Relaxed structures from a DFT study of these cases:
- a 2-atom Bi cluster on Ru(0001)
- a single Bi adatom on Ru(0001)
- a 3-atom Bi cluster on Ru(0001)
- a 4-atom Bi cluster on Ru(0001)
- a 5-atom Bi cluster on Ru(0001)
- a 6-atom Bi cluster on Ru(0001)

They can include metastable forms and reference structures, such as a clean host or a free molecule. Learned potentials proposed many of the starting structures, and made any amorphous part.

A slab (Bi6Ru64), relaxed in r2SCAN+rVV10 with the first 32 atoms held:
70
Lattice="10.7864 0 0 5.3932 9.3413 0 0 0 24.9" pbc="T T F"
Ru 0 0 2
Ru 2.697 0 2
Ru 5.393 0 2
Ru 8.09 0 2
Ru 1.348 2.335 2
Ru 4.045 2.335 2
Ru 6.742 2.335 2
Ru 9.438 2.335 2
Ru 2.697 4.671 2
Ru 5.393 4.671 2
Ru 8.09 4.671 2
Ru 10.786 4.671 2
Ru 4.045 7.006 2
Ru 6.742 7.006 2
Ru 9.438 7.006 2
Ru 12.135 7.006 2
Ru 2.697 1.557 4.127
Ru 5.393 1.557 4.127
Ru 8.09 1.557 4.127
Ru 10.786 1.557 4.127
Ru 4.045 3.892 4.127
Ru 6.742 3.892 4.127
Ru 9.438 3.892 4.127
Ru 12.135 3.892 4.127
Ru 5.393 6.228 4.127
Ru 8.09 6.228 4.127
Ru 10.786 6.228 4.127
Ru 13.483 6.228 4.127
Ru 6.742 8.563 4.127
Ru 9.438 8.563 4.127
Ru 12.135 8.563 4.127
Ru 14.831 8.563 4.127
Ru 2.702 0.012 6.236
Ru 5.391 0.012 6.236
Ru 8.099 -0.001 6.244
Ru 10.781 0 6.244
Ru 1.348 2.334 6.248
Ru 6.747 2.334 6.249
Ru 2.707 4.676 6.229
Ru 5.387 4.675 6.229
Ru 8.102 4.677 6.234
Ru 10.778 4.677 6.236
Ru 6.744 6.995 6.227
Ru 9.441 6.998 6.246
Ru 12.135 6.994 6.228
Ru 4.047 2.338 6.254
Ru 9.44 2.324 6.281
Ru 14.833 7.023 6.265
Ru 2.73 1.549 8.301
Ru 5.364 1.55 8.301
Ru 4.046 3.889 8.29
Ru 6.706 3.936 8.27
Ru 12.175 3.936 8.27
Ru 5.388 6.218 8.293
Ru 8.109 6.244 8.301
Ru 10.771 6.243 8.302
Ru 13.492 6.22 8.294
Ru 6.813 8.518 8.273
Ru 12.065 8.519 8.273
Ru 9.44 8.566 8.296
Ru 8.071 1.561 8.398
Ru 10.81 1.564 8.399
Ru 9.438 3.886 8.407
Ru 14.834 8.547 8.435
Bi 7.708 3.244 10.628
Bi 11.159 3.256 10.627
Bi 5.766 9.137 10.62
Bi 13.118 9.13 10.62
Bi 9.442 0.115 13.328
Bi 9.434 2.92 13.327

A slab (Bi6Ru64), relaxed in RPBE with the first 32 atoms held:
70
Lattice="10.9376 0 0 5.4688 9.4723 0 0 0 25.2491" pbc="T T F"
Ru 0 0 2.028
Ru 2.735 0 2.028
Ru 5.469 0 2.028
Ru 8.203 0 2.028
Ru 1.367 2.368 2.028
Ru 4.102 2.368 2.028
Ru 6.837 2.368 2.028
Ru 9.57 2.368 2.028
Ru 2.735 4.737 2.028
Ru 5.469 4.737 2.028
Ru 8.203 4.737 2.028
Ru 10.937 4.737 2.028
Ru 4.102 7.104 2.028
Ru 6.836 7.104 2.028
Ru 9.57 7.104 2.028
Ru 12.305 7.104 2.028
Ru 2.735 1.579 4.185
Ru 5.469 1.579 4.185
Ru 8.203 1.579 4.185
Ru 10.937 1.579 4.185
Ru 4.102 3.947 4.185
Ru 6.836 3.947 4.185
Ru 9.57 3.947 4.185
Ru 12.305 3.947 4.185
Ru 5.469 6.315 4.185
Ru 8.203 6.315 4.185
Ru 10.937 6.315 4.185
Ru 13.672 6.315 4.185
Ru 6.837 8.683 4.185
Ru 9.57 8.683 4.185
Ru 12.305 8.683 4.185
Ru 15.039 8.683 4.185
Ru 2.734 0.016 6.291
Ru 8.202 0.006 6.347
Ru 1.37 2.37 6.341
Ru 4.096 2.37 6.342
Ru 6.843 2.363 6.326
Ru 9.562 2.363 6.326
Ru 5.47 4.734 6.343
Ru 8.202 4.741 6.31
Ru 10.935 4.734 6.343
Ru 13.671 4.748 6.297
Ru 6.829 7.087 6.296
Ru 9.575 7.087 6.296
Ru 12.309 7.107 6.347
Ru 15.033 7.107 6.347
Ru 5.464 9.464 6.319
Ru 10.94 9.464 6.319
Ru 2.733 1.561 8.429
Ru 4.076 3.968 8.413
Ru 12.329 3.968 8.413
Ru 5.465 6.32 8.42
Ru 8.202 6.345 8.405
Ru 10.94 6.32 8.42
Ru 13.671 6.305 8.413
Ru 6.881 8.653 8.371
Ru 9.523 8.652 8.371
Ru 5.458 1.59 8.47
Ru 8.202 1.578 8.454
Ru 10.946 1.59 8.47
Ru 6.828 3.927 8.469
Ru 9.577 3.927 8.469
Ru 12.296 8.661 8.499
Ru 15.046 8.661 8.499
Bi 8.202 0.207 10.826
Bi 5.255 3.274 10.774
Bi 11.15 3.273 10.774
Bi 8.203 5.015 10.765
Bi 5.937 9.269 10.78
Bi 10.466 9.271 10.78

A slab (Bi6Ru64), relaxed in PBEsol with the first 32 atoms held:
70
Lattice="10.7644 0 0 5.3822 9.3222 0 0 0 24.8492" pbc="T T F"
Ru 0 0 1.996
Ru 2.692 0 1.996
Ru 5.382 0 1.996
Ru 8.073 0 1.996
Ru 1.345 2.33 1.996
Ru 4.037 2.33 1.996
Ru 6.728 2.33 1.996
Ru 9.419 2.33 1.996
Ru 2.692 4.662 1.996
Ru 5.382 4.662 1.996
Ru 8.073 4.662 1.996
Ru 10.764 4.662 1.996
Ru 4.037 6.992 1.996
Ru 6.728 6.992 1.996
Ru 9.419 6.992 1.996
Ru 12.11 6.992 1.996
Ru 2.692 1.554 4.119
Ru 5.382 1.554 4.119
Ru 8.073 1.554 4.119
Ru 10.764 1.554 4.119
Ru 4.037 3.884 4.119
Ru 6.728 3.884 4.119
Ru 9.419 3.884 4.119
Ru 12.11 3.884 4.119
Ru 5.382 6.215 4.119
Ru 8.073 6.215 4.119
Ru 10.764 6.215 4.119
Ru 13.456 6.215 4.119
Ru 6.728 8.546 4.119
Ru 9.419 8.546 4.119
Ru 12.11 8.546 4.119
Ru 14.801 8.546 4.119
Ru 2.691 0.017 6.196
Ru 8.072 0.006 6.247
Ru 1.351 2.332 6.243
Ru 4.03 2.332 6.243
Ru 6.734 2.325 6.224
Ru 9.411 2.325 6.224
Ru 5.382 4.662 6.243
Ru 8.073 4.667 6.21
Ru 10.763 4.662 6.243
Ru 13.455 4.673 6.202
Ru 6.72 6.975 6.2
Ru 9.425 6.975 6.2
Ru 12.113 6.993 6.249
Ru 14.796 6.993 6.249
Ru 5.378 9.314 6.22
Ru 10.768 9.314 6.22
Ru 6.772 8.516 8.243
Ru 9.373 8.516 8.243
Ru 2.69 1.538 8.311
Ru 5.374 1.562 8.332
Ru 8.072 1.559 8.322
Ru 10.771 1.562 8.332
Ru 4.011 3.906 8.289
Ru 6.722 3.867 8.331
Ru 9.424 3.867 8.332
Ru 12.134 3.906 8.289
Ru 5.379 6.219 8.3
Ru 8.073 6.244 8.277
Ru 10.767 6.219 8.299
Ru 13.455 6.208 8.29
Ru 12.102 8.525 8.369
Ru 14.807 8.525 8.368
Bi 5.192 3.208 10.6
Bi 10.953 3.207 10.6
Bi 8.073 4.923 10.593
Bi 5.842 9.139 10.607
Bi 10.302 9.141 10.607
Bi 8.072 0.219 10.653

A slab (Bi6Ru64), relaxed in RPBE with the first 32 atoms held:
70
Lattice="10.9376 0 0 5.4688 9.4723 0 0 0 25.2491" pbc="T T F"
Ru 0 0 2.028
Ru 2.735 0 2.028
Ru 5.469 0 2.028
Ru 8.203 0 2.028
Ru 1.367 2.368 2.028
Ru 4.102 2.368 2.028
Ru 6.837 2.368 2.028
Ru 9.57 2.368 2.028
Ru 2.735 4.737 2.028
Ru 5.469 4.737 2.028
Ru 8.203 4.737 2.028
Ru 10.937 4.737 2.028
Ru 4.102 7.104 2.028
Ru 6.836 7.104 2.028
Ru 9.57 7.104 2.028
Ru 12.305 7.104 2.028
Ru 2.735 1.579 4.185
Ru 5.469 1.579 4.185
Ru 8.203 1.579 4.185
Ru 10.937 1.579 4.185
Ru 4.102 3.947 4.185
Ru 6.836 3.947 4.185
Ru 9.57 3.947 4.185
Ru 12.305 3.947 4.185
Ru 5.469 6.315 4.185
Ru 8.203 6.315 4.185
Ru 10.937 6.315 4.185
Ru 13.672 6.315 4.185
Ru 6.837 8.683 4.185
Ru 9.57 8.683 4.185
Ru 12.305 8.683 4.185
Ru 15.039 8.683 4.185
Ru 2.739 0.011 6.323
Ru 5.465 0.011 6.322
Ru 1.365 2.364 6.336
Ru 4.102 2.37 6.34
Ru 6.839 2.364 6.336
Ru 2.743 4.74 6.316
Ru 5.461 4.74 6.316
Ru 8.212 4.743 6.323
Ru 10.929 4.743 6.323
Ru 6.837 7.091 6.315
Ru 9.571 7.095 6.332
Ru 12.304 7.091 6.315
Ru 13.679 9.471 6.33
Ru 16.4 9.471 6.33
Ru 9.571 2.355 6.364
Ru 15.039 7.118 6.354
Ru 2.766 1.571 8.415
Ru 5.437 1.57 8.415
Ru 4.102 3.944 8.403
Ru 6.803 3.982 8.388
Ru 12.339 3.982 8.388
Ru 5.465 6.304 8.408
Ru 8.219 6.333 8.415
Ru 10.923 6.333 8.415
Ru 13.676 6.304 8.408
Ru 6.904 8.641 8.391
Ru 12.238 8.641 8.391
Ru 9.571 8.681 8.408
Ru 8.182 1.584 8.506
Ru 10.959 1.584 8.505
Ru 9.571 3.939 8.511
Ru 15.04 8.667 8.541
Bi 7.849 3.29 10.792
Bi 11.292 3.29 10.792
Bi 5.822 9.258 10.784
Bi 13.32 9.257 10.783
Bi 9.57 0.114 13.695
Bi 9.569 2.922 13.694

A slab (Bi6Ru64), relaxed in PBEsol with the first 32 atoms held:
70
Lattice="10.7644 0 0 5.3822 9.3222 0 0 0 24.8492" pbc="T T F"
Ru 0 0 1.996
Ru 2.692 0 1.996
Ru 5.382 0 1.996
Ru 8.073 0 1.996
Ru 1.345 2.33 1.996
Ru 4.037 2.33 1.996
Ru 6.728 2.33 1.996
Ru 9.419 2.33 1.996
Ru 2.692 4.662 1.996
Ru 5.382 4.662 1.996
Ru 8.073 4.662 1.996
Ru 10.764 4.662 1.996
Ru 4.037 6.992 1.996
Ru 6.728 6.992 1.996
Ru 9.419 6.992 1.996
Ru 12.11 6.992 1.996
Ru 2.692 1.554 4.119
Ru 5.382 1.554 4.119
Ru 8.073 1.554 4.119
Ru 10.764 1.554 4.119
Ru 4.037 3.884 4.119
Ru 6.728 3.884 4.119
Ru 9.419 3.884 4.119
Ru 12.11 3.884 4.119
Ru 5.382 6.215 4.119
Ru 8.073 6.215 4.119
Ru 10.764 6.215 4.119
Ru 13.456 6.215 4.119
Ru 6.728 8.546 4.119
Ru 9.419 8.546 4.119
Ru 12.11 8.546 4.119
Ru 14.801 8.546 4.119
Ru 2.695 0.011 6.225
Ru 5.377 0.011 6.225
Ru 1.344 2.326 6.234
Ru 4.036 2.329 6.243
Ru 6.728 2.326 6.234
Ru 2.699 4.666 6.219
Ru 5.374 4.667 6.219
Ru 8.083 4.668 6.224
Ru 10.754 4.668 6.224
Ru 6.729 6.978 6.218
Ru 9.418 6.981 6.233
Ru 12.108 6.978 6.218
Ru 13.462 9.32 6.23
Ru 16.139 9.32 6.23
Ru 9.418 2.319 6.261
Ru 14.8 7.003 6.251
Ru 2.721 1.546 8.291
Ru 5.351 1.545 8.291
Ru 4.036 3.881 8.278
Ru 6.69 3.923 8.26
Ru 12.147 3.922 8.26
Ru 5.375 6.204 8.283
Ru 8.089 6.23 8.29
Ru 10.747 6.23 8.29
Ru 13.461 6.204 8.283
Ru 6.795 8.503 8.262
Ru 9.418 8.543 8.283
Ru 12.041 8.503 8.262
Ru 8.057 1.556 8.366
Ru 10.779 1.556 8.366
Ru 9.418 3.879 8.382
Ru 14.8 8.527 8.406
Bi 7.71 3.219 10.61
Bi 11.125 3.221 10.61
Bi 5.736 9.128 10.603
Bi 13.101 9.125 10.604
Bi 9.42 0.108 13.318
Bi 9.418 2.909 13.316
